Relaxed crystal structures

MgRuO4 (P2/c), relaxed in r2SCAN+rVV10:
{"group": "P2/c", "cell": {"a": 4.592, "b": 5.495, "c": 5.032, "beta": 92.54}, "sites": [["Mg", "2e", 0, 0.1639, 0.25], ["Ru", "2f", 0.5, 0.6614, 0.25], ["O", "4g", 0.2367, 0.131, 0.6053], ["O", "4g", 0.2854, 0.3846, 0.0702]]}

FeAsO4 (P21/c), relaxed in r2SCAN+rVV10:
{"group": "P2_1/c", "cell": {"a": 5.016, "b": 8.09, "c": 7.948, "beta": 113.74}, "sites": [["Fe", "4e", 0.0891, 0.039, 0.3252], ["As", "4e", 0.3528, 0.7017, 0.5777], ["O", "4e", 0.1353, 0.6253, 0.026], ["O", "4e", 0.2353, 0.5753, 0.3948], ["O", "4e", 0.3003, 0.2379, 0.363], ["O", "4e", 0.3334, 0.6037, 0.7582]]}

FeNbO4 (C2/m), relaxed in r2SCAN+rVV10:
{"group": "C2/m", "cell": {"a": 12.486, "b": 3.823, "c": 6.669, "beta": 107.55}, "sites": [["Fe", "4i", 0.1983, 0, 0.3099], ["Nb", "4i", 0.1034, 0, 0.7279], ["O", "4i", 0.0547, 0, 0.3667], ["O", "4i", 0.1368, 0, 0.0109], ["O", "4i", 0.2578, 0, 0.6485], ["O", "4i", 0.3651, 0, 0.2993]]}

CrAsO4 (Pnma), relaxed in r2SCAN+rVV10:
{"group": "Pnma", "cell": {"a": 8.997, "b": 6.195, "c": 4.753}, "sites": [["Cr", "4a", 0, 0, 0], ["As", "4c", 0.1813, 0.25, 0.4778], ["O", "4c", 0.1153, 0.25, 0.8193], ["O", "4c", 0.3708, 0.25, 0.4066], ["O", "8d", 0.1252, 0.0208, 0.3279]]}

LaCrO4 (P21/c), relaxed in r2SCAN+rVV10:
{"group": "P2_1/c", "cell": {"a": 6.663, "b": 7.191, "c": 8.311, "beta": 125.32}, "sites": [["La", "4e", 0.1772, 0.1571, 0.2812], ["Cr", "4e", 0.311, 0.6669, 0.1963], ["O", "4e", 0.0993, 0.6601, 0.608], ["O", "4e", 0.1829, 0.0004, 0.7554], ["O", "4e", 0.3411, 0.6165, 0.0126], ["O", "4e", 0.3929, 0.212, 0.121]]}

FeWO4 (P2/c), relaxed in r2SCAN+rVV10:
{"group": "P2/c", "cell": {"a": 4.672, "b": 5.674, "c": 4.94, "beta": 89.54}, "sites": [["Fe", "2e", 0, 0.1644, 0.25], ["W", "2f", 0.5, 0.6794, 0.25], ["O", "4g", 0.2433, 0.123, 0.6016], ["O", "4g", 0.2819, 0.3917, 0.0698]]}

GdTaO4 (P2/c), relaxed in r2SCAN+rVV10:
{"group": "P2/c", "cell": {"a": 5.157, "b": 5.483, "c": 5.344, "beta": 96.71}, "sites": [["Gd", "2e", 0, 0.2344, 0.25], ["Ta", "2f", 0.5, 0.692, 0.25], ["O", "4g", 0.2535, 0.0849, 0.6031], ["O", "4g", 0.2705, 0.4382, 0.9912]]}
